Relaxed crystal structures

Nb16H (P-4m2), no spin, relaxed in r2SCAN:
{"group": "P-4m2", "cell": {"a": 6.629, "c": 6.639}, "sites": [["H", "1a", 0, 0, 0], ["Nb", "4j", 0.2581, 0, 0.1316], ["Nb", "4j", 0.2511, 0, 0.6238], ["Nb", "4k", 0.2491, 0.5, 0.1231], ["Nb", "4k", 0.2499, 0.5, 0.6229]]}

LiTi16Nb8Ge16 (P4/m), no spin, relaxed in r2SCAN:
{"group": "P4/m", "cell": {"a": 6.817, "c": 14.173}, "sites": [["Li", "1a", 0, 0, 0], ["Nb", "2g", 0, 0, 0.1681], ["Nb", "2g", 0, 0, 0.3776], ["Nb", "2h", 0.5, 0.5, 0.1252], ["Nb", "2h", 0.5, 0.5, 0.3778], ["Ti", "4j", 0.3481, 0.1812, 0], ["Ti", "8l", 0.3373, 0.1782, 0.2545], ["Ti", "4k", 0.3318, 0.1727, 0.5], ["Ge", "8l", 0.1271, 0.3604, 0.1263], ["Ge", "8l", 0.1292, 0.3678, 0.3776]]}

Ti8Nb4Ge8H (Pm), no spin, relaxed in r2SCAN:
{"group": "Pm", "cell": {"a": 6.799, "b": 7.02, "c": 6.81, "beta": 89.93}, "sites": [["H", "1a", 0.0319, 0, 0.1038], ["Ti", "1a", 0.1736, 0, 0.6645], ["Ti", "1a", 0.8311, 0, 0.3297], ["Ti", "1a", 0.3261, 0, 0.1717], ["Ti", "1a", 0.6671, 0, 0.8255], ["Ti", "1b", 0.1703, 0.5, 0.6732], ["Ti", "1b", 0.8268, 0.5, 0.3297], ["Ti", "1b", 0.3306, 0.5, 0.169], ["Ti", "1b", 0.6711, 0.5, 0.8297], ["Nb", "2c", -0.0001, 0.2549, -0.0003], ["Nb", "2c", 0.501, 0.2489, 0.4995], ["Ge", "2c", 0.3694, 0.2497, 0.8684], ["Ge", "2c", 0.6299, 0.249, 0.1304], ["Ge", "2c", 0.1324, 0.2557, 0.3723], ["Ge", "2c", 0.8693, 0.2499, 0.6309]]}
